Relaxed crystal structures

Sr2Fe2O5 (Pbam), relaxed in r2SCAN:
{"group": "Pbam", "cell": {"a": 5.588, "b": 10.965, "c": 3.769}, "sites": [["Sr", "4g", 0.2794, 0.3718, 0], ["Fe", "4h", 0.25, 0.1304, 0.5], ["O", "2b", 0, 0, 0.5], ["O", "4g", 0.308, 0.0999, 0], ["O", "4h", 0.0397, 0.2641, 0.5]]}

SrFe4O7 (P-31c), relaxed in r2SCAN:
{"group": "P-31c", "cell": {"a": 5.113, "c": 13.452}, "sites": [["Sr", "2c", "1/3", "2/3", 0.25], ["Fe", "4f", "1/3", "2/3", 0.9896], ["Fe", "4e", 0, 0, 0.1154], ["O", "2a", 0, 0, 0.25], ["O", "12i", 0.3478, 0.9882, 0.0848]]}
